Relaxed surfaces of Nb8RuMo3O32 (P1)

Miller indices refer to the conventional cell with roughly a = 10.3 Å, b = 8.7 Å, c = 8.0 Å, alpha = 117.2°, beta = 90.4°, gamma = 99.4°. A slab's termination, or an adsorbate's site, needn't be the most stable one. Unless it was free, the lattice is the bulk crystal's, which may come from another functional.

A (010) slab (12 Mo, 32 Nb, 128 O and 4 Ru atoms), relaxed in r2SCAN with the first 72 atoms held:
176
Lattice="12.9605 0 0 -3.3161 12.6271 0 0 0 29.2207" pbc="T T F"
O 5.304 6.222 11.945
O -2.835 12.536 11.945
O 2.895 3.256 11.997
O 7.717 9.57 11.997
O 3.138 0.555 12.408
O 5.543 3.569 12.369
O 7.96 6.869 12.408
O -2.595 9.883 12.369
Ru 4.451 2.25 12.512
Ru 9.273 8.564 12.512
O 8.184 4.116 12.64
Mo 6.918 5.509 12.584
O 0.046 10.43 12.64
Mo -1.221 11.822 12.584
O 5.842 0.942 12.746
O 10.664 7.255 12.746
O 8.53 1.37 12.967
Nb 9.798 3.126 12.962
O 10.899 4.519 12.969
Nb -0.743 6.302 12.971
O 0.392 7.684 12.967
Nb 1.66 9.439 12.962
O 2.761 10.833 12.969
Nb 4.079 12.615 12.971
O 11.328 1.617 13.37
O 0.764 4.755 13.384
O 3.19 7.93 13.37
O 5.586 11.068 13.384
O 4.036 2.264 14.195
O 8.859 8.578 14.195
O 6.527 5.529 14.275
O -1.611 11.842 14.275
O 9.762 2.856 14.945
O 1.624 9.169 14.945
O -0.777 6 14.963
O 4.046 12.314 14.963
Nb 11.264 1.338 15.349
Nb 0.718 4.488 15.344
O 2.057 6.233 15.345
Nb 3.125 7.652 15.349
Nb 5.54 10.801 15.344
O 6.879 12.547 15.345
O -0.361 3.076 15.361
O 4.462 9.39 15.361
O 2.336 3.532 15.717
O 7.158 9.845 15.717
O -0.082 0.389 15.753
O 4.74 6.703 15.753
O 4.993 4.067 16.12
O 9.815 10.38 16.12
O 2.536 0.927 16.316
Mo 3.919 2.74 16.347
O 7.358 7.241 16.316
Mo 8.741 9.053 16.347
O 5.187 1.343 16.369
O 7.607 4.528 16.417
Mo 6.308 5.885 16.395
O 10.009 7.657 16.369
O -0.531 10.841 16.417
Mo -1.831 12.199 16.395
Nb 6.817 0.406 16.732
O 7.887 1.826 16.722
Nb 9.232 3.56 16.749
O 10.314 4.971 16.74
Nb -1.322 6.72 16.732
O -0.251 8.139 16.722
Nb 1.094 9.874 16.749
O 2.176 11.284 16.74
O 10.734 2.051 17.134
O 0.202 5.214 17.144
O 2.596 8.364 17.134
O 5.024 11.528 17.144
O 11.092 1.896 7.443
O 0.538 5.053 7.448
O 2.953 8.21 7.442
O 5.361 11.367 7.448
O 0.922 2.234 7.476
O 3.332 5.4 7.472
O 5.744 8.548 7.476
O 8.155 11.713 7.472
Nb 12.429 0.603 7.859
O 3.667 2.653 7.867
Nb 1.87 3.765 7.861
O 6.072 5.791 7.856
Nb 4.291 6.917 7.859
O 8.49 8.966 7.867
Nb 6.692 10.078 7.861
O -2.065 12.105 7.855
O 3.801 0.073 8.514
O 8.783 3.68 8.535
O 8.622 6.386 8.516
O 0.645 9.994 8.535
O 6.378 0.54 8.552
O 6.193 3.24 8.624
O -1.761 6.854 8.551
O -1.945 9.554 8.625
Mo 7.496 5.086 8.748
Mo -0.641 11.4 8.747
Mo 5.069 1.926 8.773
Mo 9.892 8.24 8.773
O 9.086 0.92 9.117
Nb 10.338 2.697 9.07
O 11.484 4.076 9.105
Nb -0.214 5.863 9.089
O 0.947 7.234 9.117
Nb 2.2 9.011 9.07
O 3.346 10.388 9.105
Nb 4.608 12.177 9.089
O 12.112 0.986 9.605
O 1.562 4.143 9.605
O 3.973 7.3 9.605
O 6.385 10.455 9.605
O 4.648 1.912 10.435
O 7.137 5.147 10.42
O 9.47 8.225 10.436
O -1 11.462 10.419
O 10.362 2.429 11.07
O -0.218 5.582 11.057
O 2.223 8.742 11.071
O 4.604 11.896 11.057
O 0.203 2.63 11.534
O 2.56 5.88 11.521
O 5.025 8.944 11.534
O 7.382 12.193 11.521
Nb 11.852 0.909 11.646
Nb 3.714 7.222 11.646
Nb 1.307 4.048 11.653
Nb 6.129 10.361 11.653
O 3.594 2.776 18.034
O 8.415 9.088 18.033
O 5.911 5.813 18.089
O -2.227 12.126 18.089
O 6.69 0.249 18.698
O 9.091 3.405 18.721
O -1.447 6.561 18.698
O 0.95 9.718 18.72
O 9.627 0.356 19.082
O 12.006 3.542 19.063
O 1.491 6.669 19.083
O 3.864 9.859 19.062
Nb 10.78 1.743 19.234
Nb 0.25 4.879 19.199
Nb 2.643 8.057 19.233
Nb 5.07 11.193 19.2
O 1.779 3.873 19.594
O 6.598 10.186 19.594
O 12.312 0.847 19.709
O 4.176 7.166 19.708
O 1.992 1.154 19.985
O 4.511 4.488 19.996
O 6.819 7.472 19.98
O 9.328 10.798 19.995
Ru 5.766 6.143 20.219
Ru -2.376 12.452 20.221
O 4.653 1.68 20.267
Mo 3.448 3.119 20.255
O 9.477 7.992 20.268
Mo 8.266 9.427 20.255
O 7.126 4.839 20.427
O -1.018 11.149 20.429
Nb 6.344 0.658 20.482
Nb 8.767 3.834 20.518
Nb -1.794 6.97 20.482
Nb 0.627 10.145 20.518
O -0.437 5.627 20.835
O 4.382 11.941 20.835
O 7.325 2.118 20.916
O 10.089 2.469 20.882
O 9.78 5.296 20.916
O -0.812 8.43 20.918
O 1.95 8.784 20.882
O 1.636 11.61 20.915
O 3.067 3.166 21.886
O 5.359 6.159 21.856
O 7.886 9.476 21.885
O -2.786 12.465 21.857

A (010) slab (12 Mo, 32 Nb, 128 O and 4 Ru atoms), relaxed in r2SCAN with the first 72 atoms held:
176
Lattice="12.9605 0 0 -3.3161 12.6271 0 0 0 29.2745" pbc="T T F"
O 2.336 3.532 11.946
O 7.158 9.845 11.946
O -0.082 0.389 11.981
O 4.74 6.703 11.981
O 4.993 4.067 12.349
O 9.815 10.38 12.349
O 2.536 0.927 12.545
O 7.358 7.241 12.545
O 5.187 1.343 12.597
Mo 3.919 2.74 12.576
O 7.607 4.528 12.646
Mo 6.308 5.885 12.623
O 10.009 7.657 12.597
Mo 8.741 9.053 12.576
O -0.531 10.841 12.646
Mo -1.831 12.199 12.623
Nb 6.817 0.406 12.96
O 7.887 1.826 12.951
Nb 9.232 3.56 12.978
O 10.314 4.971 12.969
Nb -1.322 6.72 12.96
O -0.251 8.139 12.951
Nb 1.094 9.874 12.978
O 2.176 11.284 12.969
O 10.734 2.051 13.363
O 0.202 5.214 13.372
O 2.596 8.364 13.363
O 5.024 11.528 13.372
O 3.583 2.81 14.271
O 5.873 5.838 14.329
O 8.405 9.124 14.271
O -2.265 12.151 14.329
O 6.791 0.162 14.946
O 9.175 3.306 14.945
O -1.348 6.476 14.946
O 1.037 9.62 14.945
O 9.641 0.354 15.348
O 11.99 3.596 15.331
O 1.503 6.668 15.348
O 3.852 9.909 15.331
Nb 10.714 1.788 15.366
Nb 0.165 4.956 15.35
Nb 2.576 8.102 15.366
Nb 4.987 11.269 15.35
O 1.764 3.952 15.729
O 6.586 10.265 15.729
O 12.316 0.986 15.781
O 4.177 7.3 15.781
O 2.003 1.299 16.153
O 4.42 4.598 16.192
O 6.825 7.612 16.153
O 9.242 10.912 16.192
Ru 5.733 6.293 16.296
Ru -2.405 12.607 16.296
O 4.644 1.846 16.424
Mo 3.377 3.238 16.368
O 9.466 8.159 16.424
Mo 8.2 9.552 16.368
O 7.124 4.985 16.53
O -1.014 11.298 16.53
Nb 6.258 0.855 16.746
Nb -1.88 7.169 16.746
O 7.359 2.249 16.753
Nb 8.677 4.031 16.754
O 9.812 5.413 16.751
O -0.779 8.562 16.753
Nb 0.539 10.345 16.754
O 1.674 11.727 16.751
O 10.184 2.484 17.167
O -0.351 5.66 17.154
O 2.046 8.798 17.167
O 4.472 11.973 17.154
O 0.279 2.698 7.436
O 2.698 5.923 7.42
O 5.102 9.011 7.436
O 7.52 12.236 7.42
O 10.467 2.395 7.478
O -0.087 5.559 7.475
O 2.328 8.709 7.478
O 4.735 11.873 7.475
Nb 11.816 1.075 7.854
Nb 1.249 4.203 7.875
O 5.437 6.241 7.902
Nb 3.678 7.388 7.854
Nb 6.071 10.516 7.875
O -2.701 12.555 7.902
O 2.923 3.294 8.157
O 7.745 9.607 8.157
O 3.165 0.548 8.504
O 5.563 3.654 8.516
O 7.987 6.862 8.504
O -2.575 9.968 8.516
O 8.152 4.147 8.557
O 0.014 10.461 8.557
O 5.849 0.993 8.791
Ru 4.441 2.338 8.768
Mo 6.883 5.551 8.772
O 10.671 7.306 8.791
Ru 9.263 8.652 8.768
Mo -1.256 11.864 8.772
Nb 9.719 3.155 9.088
Nb -0.768 6.309 9.127
Nb 1.58 9.468 9.089
Nb 4.054 12.623 9.128
O 8.55 1.369 9.219
O 10.868 4.526 9.196
O 0.412 7.683 9.219
O 2.729 10.84 9.196
O 11.518 1.428 9.622
O 0.846 4.63 9.633
O 3.38 7.742 9.622
O 5.668 10.944 9.633
O 3.983 2.188 10.451
O 6.549 5.605 10.458
O 8.805 8.502 10.451
O -1.589 11.918 10.458
O 9.792 2.841 11.121
O 1.654 9.155 11.121
O -0.757 5.985 11.159
O 4.065 12.299 11.159
Nb 11.246 1.325 11.639
O -0.375 3.062 11.591
Nb 0.705 4.471 11.644
O 2.041 6.222 11.568
Nb 3.108 7.639 11.639
O 4.447 9.376 11.591
Nb 5.527 10.784 11.644
O 6.863 12.536 11.568
O 3 3.206 18.038
O 5.33 6.274 17.957
O 7.822 9.52 18.038
O -2.808 12.588 17.957
O 6.107 0.694 18.711
O 8.536 3.841 18.728
O 10.929 7.007 18.711
O 0.398 10.154 18.728
O 9.028 0.802 19.091
O 11.446 3.95 19.08
O 0.889 7.115 19.092
O 3.308 10.264 19.08
Nb 10.228 2.152 19.24
Nb -0.323 5.309 19.229
Nb 2.089 8.465 19.24
Nb 4.499 11.623 19.229
O 11.743 1.163 19.679
O 1.193 4.338 19.659
O 3.605 7.477 19.679
O 6.016 10.651 19.659
O 1.456 1.656 20.052
O 6.278 7.97 20.051
O 3.866 4.854 20.192
O 8.688 11.167 20.193
Mo 0.385 0.317 20.423
O 4.1 2.085 20.352
Mo 2.797 3.474 20.382
O 6.499 5.234 20.363
Mo 5.207 6.631 20.423
O 8.922 8.398 20.352
Mo 7.619 9.787 20.382
O -1.639 11.547 20.364
Nb 5.761 1.097 20.498
Nb 8.175 4.25 20.503
Nb 10.583 7.41 20.498
Nb 0.037 10.564 20.503
O 6.783 2.538 20.927
O 9.53 2.883 20.87
O 9.188 5.7 20.927
O -1.029 6.036 20.855
O -1.356 8.851 20.927
O 1.391 9.197 20.87
O 1.05 12.014 20.926
O 3.794 12.35 20.855
O 2.412 3.497 22.005
O 7.234 9.811 22.005
O 0.115 0.473 22.061
O 4.937 6.787 22.06

A (001) slab (12 Mo, 32 Nb, 128 O and 4 Ru atoms), relaxed in r2SCAN with the first 104 atoms held:
176
Lattice="12.3252 0 0 2.5414 14.2604 0 0 0 31.3126" pbc="T T F"
O 4.118 6.263 11.629
O 11.551 13.393 11.629
Mo 3.553 0.401 11.684
O 8.328 3.87 11.748
Mo 10.986 7.531 11.684
O 3.436 11 11.748
Nb 6.48 2.745 11.81
Nb 13.914 9.876 11.81
O 11.903 6.122 12.208
O 7.011 13.252 12.208
O 7.842 1.486 12.515
Nb 9.732 2.617 12.484
O 2.951 8.616 12.515
Nb 4.84 9.748 12.484
O 7.223 6.244 12.654
O 14.656 13.374 12.654
O 11.142 3.685 12.984
O 6.25 10.815 12.984
O 2.953 1.025 13.166
O 10.386 8.155 13.166
O 1.987 5.793 13.312
O 9.421 12.923 13.312
O 5.896 3.341 13.379
Ru 12.739 4.687 13.364
O 13.329 10.471 13.379
Ru 7.847 11.817 13.364
O 10.153 0.956 13.52
O 5.262 8.086 13.52
Nb 3.369 6.97 13.592
Nb 10.802 14.1 13.592
O 1.281 3.297 13.931
O 8.715 10.427 13.931
Nb 6.632 6.842 14.219
Nb 14.065 13.972 14.219
O 4.787 5.72 14.289
O 12.221 12.85 14.289
O 8.928 3.312 14.425
O 4.036 10.442 14.425
O 0.697 0.843 14.602
O 8.13 7.973 14.602
O 12.14 5.39 14.813
O 7.248 12.52 14.813
O 3.684 2.921 14.921
O 11.117 10.051 14.921
O 7.72 0.475 15.174
Mo 2.225 1.758 15.199
O 2.828 7.605 15.174
Mo 9.659 8.888 15.199
Nb 5.167 4.064 15.318
O 7.037 5.188 15.283
Nb 12.601 11.195 15.318
O 14.47 12.318 15.283
O 3.09 0.41 15.854
O 10.523 7.54 15.854
Nb 8.416 3.937 16.002
Nb 3.524 11.067 16.002
O 6.545 2.815 16.056
O 13.978 9.945 16.056
O 10.809 0.44 16.168
O 5.917 7.57 16.168
O 9.943 5.058 16.342
O 5.051 12.188 16.342
O 1.563 2.499 16.605
O 8.996 9.629 16.605
O 12.91 7.116 16.755
O 8.019 14.247 16.755
O 4.572 4.65 16.888
O 12.005 11.78 16.888
Mo 11.434 5.978 17.016
Mo 6.542 13.108 17.016
Nb 6.967 1.153 17.088
O 8.839 2.284 17.052
Nb 2.075 8.283 17.088
O 3.947 9.414 17.052
O 12.311 4.599 17.604
O 7.419 11.73 17.604
Nb 10.221 1.016 17.742
Nb 5.329 8.146 17.742
O 3.465 7.032 17.801
O 10.898 14.162 17.801
O 7.721 4.672 17.924
O 2.829 11.802 17.924
O 11.732 2.124 18.142
O 6.84 9.254 18.142
O 2.399 4.203 18.485
O 10.768 6.657 18.452
O 9.832 11.333 18.485
O 5.876 13.788 18.452
O 6.411 1.755 18.664
Mo 0.955 3.023 18.719
O 13.845 8.885 18.664
Mo 8.388 10.153 18.719
Nb 3.882 5.368 18.844
O 5.73 6.492 18.782
Nb 11.316 12.498 18.844
O 13.163 13.623 18.782
O 1.871 1.614 19.243
O 9.305 8.744 19.243
O 5.244 4.108 19.55
Nb 7.134 5.24 19.519
O 12.678 11.239 19.55
Nb 2.242 12.37 19.519
O 9.517 1.736 19.689
O 4.625 8.866 19.689
O 10.634 1.996 7.585
O 5.743 9.126 7.585
O 9.309 0.126 9.065
Nb 10.887 1.339 9.129
O 0.534 2.493 9.127
O 8.633 4.73 9.149
O 4.418 7.256 9.065
Nb 5.995 8.47 9.129
O 7.968 9.623 9.127
O 3.742 11.86 9.149
O 3.147 4.561 9.408
O 10.58 11.691 9.408
O 6.662 6.64 9.774
O 14.096 13.771 9.774
Mo 1.848 3.318 10.005
Mo 9.281 10.448 10.005
Nb 4.664 5.695 10.072
Nb 12.097 12.825 10.072
O 2.849 2.011 10.556
O 6.058 4.281 10.575
Nb 8.04 5.456 10.571
O 10.283 9.141 10.557
O 13.491 11.411 10.575
Nb 3.148 12.587 10.571
O 10.294 2.258 10.701
O 5.402 9.388 10.701
O 9.583 6.662 10.872
O 4.691 13.792 10.872
O 5.184 1.447 11.283
O 12.617 8.578 11.283
O 1.099 4.027 11.361
O 8.532 11.157 11.361
O 8.375 6.435 20.132
O 3.483 13.565 20.132
O 12.679 3.619 20.187
O 7.787 10.749 20.187
O 4.219 1.217 20.417
O 11.652 8.348 20.417
Ru 2.628 0.293 20.534
O 3.371 5.859 20.497
Ru 10.061 7.423 20.534
O 10.804 12.989 20.497
O 7.465 3.728 20.713
O 2.573 10.858 20.713
Nb 5.585 2.56 20.81
Nb 13.018 9.69 20.81
O 10.787 5.929 20.952
O 5.895 13.059 20.952
Nb 8.98 2.287 21.293
Nb 4.088 9.417 21.293
O 6.95 1.465 21.699
O 2.058 8.595 21.699
O 13.219 5.811 21.847
O 8.327 12.941 21.847
O 2.027 1.001 21.905
O 10.32 3.471 21.854
O 9.461 8.131 21.905
O 5.428 10.601 21.854
O 4.774 3.269 22.129
O 12.207 10.399 22.129
O 9.232 0.715 22.195
Nb 2.586 6.694 22.2
O 4.34 7.846 22.195
Nb 10.019 13.824 22.2
Mo 11.915 4.502 22.442
Mo 7.023 11.632 22.442
O 12.876 3.284 23.092
O 7.984 10.415 23.091
O 11.251 5.298 23.763
O 2.842 6.168 23.784
O 6.359 12.428 23.763
O 10.275 13.298 23.784

A (100) slab (12 Mo, 32 Nb, 128 O and 4 Ru atoms), relaxed in r2SCAN with the first 112 atoms held:
176
Lattice="8.6644 0 0 1.3452 14.1028 0 0 0 33.3893" pbc="T T F"
O 1.872 0.68 11.604
Mo 3.953 1.415 11.63
O 8.048 1.534 11.588
O 5.414 2.34 11.642
Mo 7.412 3.134 11.618
O 2.876 3.425 11.625
O 8.838 4.124 11.617
Mo 2.156 4.983 11.628
O 3.557 6.05 11.636
Ru 5.463 6.727 11.622
O 0.873 6.845 11.635
O 6.876 7.732 11.604
Mo 8.957 8.466 11.63
O 4.388 8.585 11.588
O 1.754 9.392 11.642
Mo 3.752 10.186 11.618
O 7.88 10.476 11.625
O 5.179 11.175 11.617
Mo 7.161 12.035 11.628
O 8.562 13.101 11.636
Ru 1.804 13.779 11.622
O 5.878 13.897 11.635
O 6.116 5.138 11.661
O 2.456 12.189 11.661
O 6.999 3.3 13.447
O 3.339 10.352 13.447
O 3.508 1.567 13.457
O 1.734 5.091 13.457
O 5.263 6.844 13.532
O 8.512 8.618 13.457
O 6.739 12.143 13.457
O 1.603 13.895 13.532
O 0.78 6.824 15.343
O 5.785 13.876 15.343
Nb 3.628 1.354 15.356
O 7.875 1.538 15.389
Nb 7.056 3.113 15.359
O 2.623 3.305 15.366
Nb 1.813 4.887 15.364
O 6.054 5.032 15.416
Nb 5.243 6.625 15.355
Nb 8.633 8.406 15.356
O 4.215 8.589 15.389
Nb 3.396 10.165 15.359
O 7.628 10.356 15.366
Nb 6.818 11.938 15.364
O 2.394 12.084 15.416
Nb 1.584 13.677 15.355
O 3.401 5.978 15.839
O 8.406 13.029 15.839
O 1.83 0.693 15.88
O 5.242 2.428 15.852
O 8.654 4.209 15.861
O 6.835 7.744 15.88
O 1.582 9.479 15.852
O 4.994 11.26 15.861
O 3.51 1.599 17.52
O 6.934 3.355 17.529
O 1.667 5.135 17.509
O 5.105 6.908 17.531
O 8.515 8.65 17.52
O 3.275 10.407 17.529
O 6.671 12.187 17.509
O 1.445 13.959 17.531
O 4.29 4.254 17.936
O 9.294 11.306 17.936
O 6.103 0.754 18.038
Nb 1.678 0.946 18.02
O 0.875 2.53 18.023
Nb 5.109 2.685 18.015
Nb 8.52 4.471 18.014
O 7.697 6.045 18.025
Nb 3.288 6.225 18.024
O 2.444 7.805 18.038
Nb 6.683 7.997 18.02
O 5.88 9.582 18.023
Nb 1.449 9.737 18.015
Nb 4.86 11.522 18.014
O 4.037 13.096 18.025
Nb 8.292 13.277 18.024
O 3.512 5.965 19.83
O 8.517 13.017 19.83
O 1.797 0.757 19.923
O 5.207 2.542 19.932
O 8.668 4.293 19.916
O 6.801 7.808 19.923
O 1.547 9.593 19.932
O 5.009 11.345 19.916
Mo 2.211 0.598 21.749
O 6.306 0.717 21.707
Mo 5.67 2.318 21.737
O 1.134 2.608 21.744
O 7.096 3.307 21.736
Mo 0.414 4.167 21.747
Ru 3.721 5.911 21.741
O 5.134 6.915 21.723
Mo 7.215 7.65 21.749
O 2.646 7.768 21.707
Mo 2.01 9.369 21.737
O 6.138 9.66 21.744
O 3.437 10.359 21.736
Mo 5.419 11.218 21.747
Ru 8.726 12.962 21.741
O 1.475 13.967 21.723
O 3.672 1.523 21.761
O 4.374 4.321 21.78
O 1.815 5.233 21.755
O 7.796 6.028 21.754
O 8.677 8.575 21.761
O 9.379 11.373 21.78
O 6.82 12.285 21.755
O 4.136 13.08 21.754
O 1.934 0.576 7.44
O 6.939 7.627 7.44
O 5.321 2.311 7.507
O 8.747 4.079 7.523
O 6.131 4.943 7.529
O 3.479 5.844 7.484
O 1.661 9.362 7.507
O 5.087 11.131 7.523
O 2.471 11.995 7.529
O 8.483 12.895 7.484
O 7.946 1.454 7.62
O 2.697 3.224 7.598
O 0.862 6.742 7.599
O 4.287 8.505 7.62
O 7.702 10.275 7.598
O 5.867 13.794 7.599
Nb 3.522 1.636 7.909
Nb 6.961 3.369 7.91
Nb 1.71 5.168 7.91
Nb 5.15 6.898 7.882
Nb 8.527 8.688 7.909
Nb 3.301 10.42 7.91
Nb 6.715 12.22 7.91
Nb 1.491 13.949 7.882
O 5.274 6.752 9.674
O 1.615 13.804 9.674
O 3.54 1.573 9.787
O 6.957 3.344 9.795
O 1.754 5.117 9.786
O 8.545 8.625 9.787
O 3.297 10.396 9.795
O 6.759 12.169 9.786
O 1.761 0.765 23.585
O 5.259 2.493 23.577
O 8.658 4.293 23.584
O 6.766 7.816 23.585
O 1.599 9.545 23.577
O 4.998 11.345 23.584
O 3.519 6.037 23.687
O 8.524 13.088 23.687
Nb 1.84 0.696 25.459
Nb 5.269 2.463 25.461
Nb 8.694 4.231 25.458
Nb 3.47 5.975 25.491
Nb 6.845 7.747 25.459
Nb 1.61 9.514 25.461
Nb 5.034 11.282 25.458
Nb 8.474 13.026 25.491
O 6.085 0.877 25.803
O 0.839 2.632 25.771
O 4.277 4.368 25.847
O 7.679 6.156 25.753
O 2.425 7.928 25.803
O 5.843 9.684 25.771
O 9.281 11.419 25.847
O 4.02 13.207 25.753
O 0.074 0.002 25.938
O 3.456 1.752 25.851
O 6.88 3.518 25.858
O 1.624 5.271 25.862
O 5.078 7.053 25.938
O 8.461 8.804 25.851
O 3.22 10.57 25.858
O 6.629 12.322 25.862

A (01-1) slab (12 Mo, 32 Nb, 128 O and 4 Ru atoms), relaxed in r2SCAN with the first 88 atoms held:
176
Lattice="8.6644 0 0 3.484 20.3036 0 0 0 30.1718" pbc="T T F"
O 8.618 7.083 11.681
O 10.36 17.235 11.681
O 8.577 2.822 12.037
O 10.319 12.973 12.037
O 4.186 0.676 12.272
O 5.928 10.828 12.272
Mo 2.035 7.116 12.416
O 1.621 8.949 12.427
Mo 3.777 17.268 12.416
O 3.363 19.101 12.427
Nb 8.425 0.709 12.462
O 6.13 7.168 12.531
Nb 10.167 10.861 12.462
O 7.872 17.319 12.531
Nb 1.71 3.398 12.655
O 1.59 5.307 12.714
Nb 3.452 13.549 12.655
O 3.332 15.459 12.714
O 5.957 3.38 12.84
O 7.7 13.532 12.84
O 1.592 1.26 13.073
O 3.334 11.412 13.073
O 3.496 7.179 13.339
O 5.238 17.331 13.339
O 3.324 2.99 13.765
O 5.066 13.142 13.765
O 7.622 0.834 14.042
O 9.364 10.986 14.042
Mo 5.494 7.267 14.128
Mo 7.236 17.418 14.128
Nb 3.191 0.855 14.196
O 5.031 9.084 14.207
Nb 4.933 11.006 14.196
O 6.773 19.236 14.207
Nb 5.138 3.536 14.408
O 5.081 5.457 14.441
O 9.622 7.283 14.419
Nb 6.88 13.688 14.408
O 6.823 15.609 14.441
O 11.364 17.435 14.419
O 0.706 3.545 14.6
O 2.448 13.696 14.6
O 5.017 1.393 14.824
O 6.759 11.544 14.824
O 6.921 7.348 15.115
O 8.663 17.499 15.115
O 6.736 3.124 15.541
O 8.478 13.275 15.541
O 2.372 1.059 15.753
O 4.114 11.211 15.753
Nb 6.602 0.999 15.975
Mo 8.903 7.405 15.972
O 8.493 9.24 15.951
Nb 8.344 11.151 15.975
Mo 10.645 17.557 15.972
O 10.235 19.392 15.951
O 4.198 7.385 16.129
O 5.94 17.536 16.129
Nb 8.56 3.674 16.177
O 8.481 5.591 16.227
Nb 10.302 13.826 16.177
O 10.223 15.743 16.227
O 4.136 3.633 16.326
O 5.878 13.785 16.326
O 8.413 1.556 16.597
O 10.155 11.708 16.597
O 1.639 7.484 17.036
O 3.381 17.635 17.036
O 1.484 3.288 17.302
O 3.226 13.44 17.302
O 5.779 1.114 17.545
O 7.521 11.266 17.545
O 3.337 9.461 17.611
O 5.079 19.613 17.611
Nb 1.37 1.13 17.725
Ru 3.546 7.552 17.71
Nb 3.112 11.282 17.725
Ru 5.288 17.704 17.71
O 7.62 7.548 17.829
O 9.362 17.7 17.829
Nb 3.326 3.823 17.909
Nb 5.068 13.974 17.909
O 3.345 5.657 17.98
O 5.087 15.809 17.98
O 7.527 3.85 18.106
O 9.269 14.002 18.106
O 3.187 1.676 18.366
O 4.929 11.828 18.366
O 4.847 6.672 7.408
O 6.589 16.824 7.408
O 4.349 3.037 7.512
O 6.091 13.189 7.512
O 1.877 2.124 8.379
O 3.619 12.276 8.379
O 3.323 8.62 8.535
O 5.065 18.771 8.535
Mo 4.015 6.859 8.843
Mo 5.757 17.011 8.843
Nb 3.51 3.135 8.982
O 3.323 5.133 9.017
Nb 5.252 13.287 8.982
O 5.065 15.285 9.017
Nb 1.815 0.372 9.068
O 7.878 6.848 9.062
Nb 3.557 10.523 9.068
O 9.62 17 9.062
O 7.823 3.017 9.281
O 9.565 13.169 9.281
O 3.617 0.59 9.443
O 5.359 10.742 9.443
O 5.304 7.06 10.024
O 7.046 17.211 10.024
O 5.121 2.615 10.142
O 6.863 12.766 10.142
O 7.194 8.965 10.512
O 8.936 19.117 10.512
O 0.902 0.465 10.556
Ru 7.25 6.993 10.614
O 2.644 10.617 10.556
Ru 8.992 17.145 10.614
Nb 5.094 0.583 10.783
Nb 7.015 3.264 10.767
O 2.607 7.034 10.796
Nb 6.836 10.735 10.783
Nb 8.757 13.415 10.767
O 4.349 17.185 10.796
O 6.957 5.131 10.867
O 8.699 15.283 10.867
O 2.508 3.236 11.067
O 4.25 13.388 11.067
O 6.922 1.098 11.243
O 8.664 11.25 11.243
O 4.953 7.721 18.731
O 6.695 17.873 18.731
O 4.821 3.435 19.193
O 6.564 13.587 19.193
O 0.537 1.268 19.321
O 2.279 11.42 19.321
Mo 7.014 7.648 19.425
Mo 8.756 17.799 19.425
O 2.385 7.616 19.505
O 4.127 17.768 19.505
Nb 4.731 1.265 19.601
Nb 6.632 4 19.585
Nb 6.473 11.417 19.601
Nb 8.374 14.152 19.585
O 6.645 9.448 19.692
O 8.387 19.599 19.692
O 2.127 4.049 19.819
O 6.329 5.888 19.8
O 3.869 14.201 19.819
O 8.071 16.04 19.8
O 6.621 1.966 20.2
O 8.363 12.118 20.2
O 8.4 7.524 20.441
O 10.142 17.676 20.441
O 8.056 4.131 20.926
O 9.798 14.283 20.926
O 3.939 1.49 21.089
O 5.681 11.642 21.089
Mo 2.052 7.75 21.197
Mo 3.794 17.902 21.197
Nb 1.209 4.173 21.297
Nb 2.951 14.324 21.297
Nb 8.183 1.315 21.375
Nb 9.925 11.467 21.375
O 10.089 9.497 21.453
O 11.832 19.648 21.453
O 1.549 6.021 21.889
O 3.571 7.865 21.894
O 3.292 16.173 21.889
O 5.313 18.017 21.894
O 1.082 2.404 21.963
O 2.824 12.555 21.963
O 7.292 1.498 22.81
O 9.034 11.65 22.81
